Relaxed structures: Fm-3m Au(110) on R-3 CaSnO3(01-12)

8 cells of Au(110) on 3 of CaSnO3(01-12), with [1-10] along [01-1-1]; the film is strained by +3.1% and +0.4% in the plane and −2.0% along its normal. The learned potential PET-MAD placed the film on the substrate, for up to three pairs of terminations. DFT then relaxed up to 6 Å on each side of the interface, with the rest of the substrate held and the rest of the film rigid, and the same atoms of each slab alone.

The interface (Au64Ca30O90Sn30), relaxed in r2SCAN+rVV10:
214
Lattice="0 5.9958 0 -16.5107 0 0 0 0 44.8" pbc="T T F"
O -15.893 4.533 7.149
O -10.389 4.533 7.149
O -4.886 4.533 7.149
O -14.823 1.416 7.424
O -9.319 1.416 7.424
O -3.816 1.416 7.424
Ca -13.906 3.558 7.429
Ca -8.402 3.558 7.429
Ca -2.899 3.558 7.429
Sn -16.467 0.306 7.799
Sn -10.964 0.306 7.799
Sn -5.46 0.306 7.799
O -12.169 1.908 8.224
O -6.665 1.908 8.224
O -1.162 1.908 8.224
O -12.708 5.287 8.482
O -7.205 5.287 8.482
O -1.701 5.287 8.482
Sn -13.782 0.902 9.181
Sn -8.279 0.902 9.181
Sn -2.775 0.902 9.181
Ca -11.048 3.626 9.296
Ca -5.545 3.626 9.296
Ca -0.041 3.626 9.296
O -15.557 5.937 9.611
O -10.053 5.937 9.611
O -4.55 5.937 9.611
O -14.406 2.862 9.731
O -8.903 2.862 9.731
O -3.399 2.862 9.731
O -13.08 0.979 11.118
O -7.576 0.979 11.118
O -2.072 0.979 11.118
O -11.963 3.858 11.399
O -6.46 3.858 11.399
O -0.956 3.858 11.399
Ca -11.028 0.103 11.602
Ca -5.524 0.103 11.602
Ca -0.021 0.103 11.602
Sn -13.761 2.901 11.68
Sn -8.258 2.901 11.68
Sn -2.754 2.901 11.68
O -14.883 4.468 12.377
O -9.379 4.468 12.377
O -3.876 4.468 12.377
O -15.387 1.834 12.552
O -9.883 1.834 12.552
O -4.38 1.834 12.552
Sn -11.007 3.411 13.239
Sn -5.504 3.411 13.239
Sn 0 3.411 13.239
Ca -13.759 0.2 13.372
Ca -8.255 0.2 13.372
Ca -2.752 0.2 13.372
O -12.797 2.445 13.53
O -7.294 2.445 13.53
O -1.79 2.445 13.53
O -11.673 5.351 13.789
O -6.17 5.351 13.789
O -0.666 5.351 13.789
O -15.845 3.477 15.181
O -10.341 3.477 15.181
O -4.838 3.477 15.181
O -14.721 0.387 15.44
O -9.217 0.387 15.44
O -3.713 0.387 15.44
Ca -13.759 2.633 15.598
Ca -8.255 2.633 15.598
Ca -2.752 2.633 15.598
Sn -11.007 5.417 15.732
Sn -5.504 5.417 15.732
Sn 0 5.417 15.732
O -12.131 0.999 16.419
O -6.628 0.999 16.419
O -1.124 0.999 16.419
O -12.635 4.36 16.594
O -7.131 4.36 16.594
O -1.628 4.36 16.594
Sn -13.759 5.937 17.281
Sn -8.255 5.937 17.281
Sn -2.752 5.937 17.281
Ca -11.007 2.726 17.414
Ca -5.504 2.726 17.414
Ca 0 2.726 17.414
O -15.549 4.971 17.572
O -10.046 4.971 17.572
O -4.542 4.971 17.572
O -14.425 1.881 17.831
O -8.921 1.881 17.831
O -3.418 1.881 17.831
O -13.093 0.007 19.223
O -7.589 0.007 19.223
O -2.086 0.007 19.223
O -11.969 2.913 19.482
O -6.465 2.913 19.482
O -0.962 2.913 19.482
Ca -11.007 5.158 19.64
Ca -5.504 5.158 19.64
Ca 0 5.158 19.64
Sn -13.759 1.947 19.774
Sn -8.255 1.947 19.774
Sn -2.752 1.947 19.774
O -14.883 3.524 20.46
O -9.379 3.524 20.46
O -3.876 3.524 20.46
O -15.387 0.89 20.636
O -9.883 0.89 20.636
O -4.38 0.89 20.636
Sn -11.005 2.465 21.323
Sn -5.503 2.467 21.329
Sn -0.006 2.463 21.308
Ca -13.734 5.242 21.414
Ca -2.758 5.242 21.44
Ca -8.248 5.252 21.458
O -12.8 1.508 21.616
O -7.305 1.52 21.631
O -1.781 1.477 21.583
O -11.654 4.406 21.888
O -6.16 4.419 21.869
O -0.683 4.396 21.86
O -15.914 2.498 23.259
O -10.357 2.506 23.272
O -4.792 2.552 23.25
O -14.713 5.37 23.43
O -9.176 5.391 23.529
O -3.692 5.451 23.508
Ca -2.681 1.679 23.641
Ca -13.841 1.71 23.652
Ca -8.264 1.687 23.738
Sn -10.965 4.468 23.822
Sn -5.495 4.509 23.805
Sn -0.018 4.46 23.8
O -12.12 0.028 24.519
O -1.066 0.047 24.535
O -6.612 0.109 24.517
O -7.117 3.432 24.642
O -12.621 3.412 24.673
O -1.635 3.423 24.658
Sn -13.792 4.991 25.245
Sn -8.209 5.016 25.402
Sn -2.772 5.013 25.361
Ca -11.078 1.817 25.456
Ca -5.326 1.844 25.454
Ca -0.045 1.834 25.633
O -15.475 3.903 25.577
O -9.947 3.905 25.631
O -4.584 4.06 25.631
O -14.472 0.84 25.765
O -9.079 0.775 25.948
O -3.276 0.94 25.851
Au -6.402 4.222 27.566
Au -2.267 1.183 27.826
Au -10.36 3.979 27.848
Au -14.472 1.059 27.931
Au -14.45 4.044 27.882
Au -2.135 4.144 27.853
Au -10.096 0.92 27.975
Au -6.358 1.004 27.999
Au -4.34 2.67 29.013
Au -12.375 5.521 29.049
Au -12.354 2.478 29.051
Au -0.102 2.567 29.075
Au -4.233 5.551 29.13
Au -0.094 5.588 29.092
Au -8.226 2.612 29.174
Au -8.237 5.41 29.288
Au -14.501 1.066 30.616
Au -2.132 1.089 30.573
Au -10.406 4.019 30.609
Au -14.525 4.054 30.623
Au -2.119 4.056 30.635
Au -10.39 1.03 30.653
Au -6.221 1.075 30.73
Au -6.184 4.043 30.654
Au -12.456 2.557 32.009
Au -8.33 2.563 32.025
Au -4.144 2.56 32.004
Au -0.059 2.556 32.011
Au -12.465 5.537 32.008
Au -4.145 5.565 32.016
Au -0.064 5.567 32.007
Au -8.324 5.542 32.058
Au -14.509 1.056 33.47
Au -10.381 1.056 33.47
Au -6.253 1.056 33.47
Au -2.126 1.056 33.47
Au -14.509 4.054 33.47
Au -10.381 4.054 33.47
Au -6.253 4.054 33.47
Au -2.126 4.054 33.47
Au -12.446 2.555 34.841
Au -8.318 2.555 34.841
Au -4.19 2.555 34.841
Au -0.063 2.555 34.841
Au -12.446 5.553 34.841
Au -8.318 5.553 34.841
Au -4.19 5.553 34.841
Au -0.063 5.553 34.841
Au -14.508 1.054 36.423
Au -10.38 1.054 36.423
Au -6.253 1.054 36.423
Au -2.125 1.054 36.423
Au -14.508 4.051 36.423
Au -10.38 4.051 36.423
Au -6.253 4.051 36.423
Au -2.125 4.051 36.423
Au -12.443 2.552 37.616
Au -8.315 2.552 37.616
Au -4.188 2.552 37.616
Au -0.06 2.552 37.616
Au -12.443 5.55 37.616
Au -8.315 5.55 37.616
Au -4.188 5.55 37.616
Au -0.06 5.55 37.616

The strained slab of Fm-3m Au(110) alone (Au64), relaxed in r2SCAN+rVV10:
64
Lattice="0 5.9958 0 -16.5107 0 0 0 0 23.04" pbc="T T F"
Au -14.505 1.054 6.672
Au -10.378 1.054 6.672
Au -6.25 1.054 6.672
Au -2.122 1.054 6.672
Au -14.505 4.052 6.672
Au -10.378 4.052 6.672
Au -6.25 4.052 6.672
Au -2.122 4.052 6.672
Au -12.442 2.553 7.852
Au -8.314 2.553 7.852
Au -4.186 2.553 7.852
Au -0.059 2.553 7.852
Au -12.442 5.551 7.852
Au -8.314 5.551 7.852
Au -4.186 5.551 7.852
Au -0.059 5.551 7.852
Au -14.507 1.054 9.434
Au -10.379 1.054 9.434
Au -6.252 1.054 9.434
Au -2.124 1.054 9.434
Au -14.507 4.052 9.434
Au -10.379 4.052 9.434
Au -6.252 4.052 9.434
Au -2.124 4.052 9.434
Au -12.443 2.553 10.781
Au -8.315 2.553 10.781
Au -4.188 2.553 10.781
Au -0.06 2.553 10.781
Au -12.443 5.551 10.781
Au -8.315 5.551 10.781
Au -4.188 5.551 10.781
Au -0.06 5.551 10.781
Au -14.507 1.053 12.251
Au -10.379 1.053 12.251
Au -6.252 1.053 12.251
Au -2.124 1.053 12.251
Au -14.507 4.051 12.251
Au -10.379 4.051 12.251
Au -6.252 4.051 12.251
Au -2.124 4.051 12.251
Au -12.444 2.552 13.622
Au -8.316 2.552 13.622
Au -4.189 2.552 13.622
Au -0.061 2.552 13.622
Au -12.444 5.55 13.622
Au -8.316 5.55 13.622
Au -4.189 5.55 13.622
Au -0.061 5.55 13.622
Au -14.507 1.051 15.204
Au -10.379 1.051 15.204
Au -6.251 1.051 15.204
Au -2.123 1.051 15.204
Au -14.507 4.049 15.204
Au -10.379 4.049 15.204
Au -6.251 4.049 15.204
Au -2.123 4.049 15.204
Au -12.441 2.549 16.397
Au -8.313 2.549 16.397
Au -4.186 2.549 16.397
Au -0.058 2.549 16.397
Au -12.441 5.547 16.397
Au -8.313 5.547 16.397
Au -4.186 5.547 16.397
Au -0.058 5.547 16.397
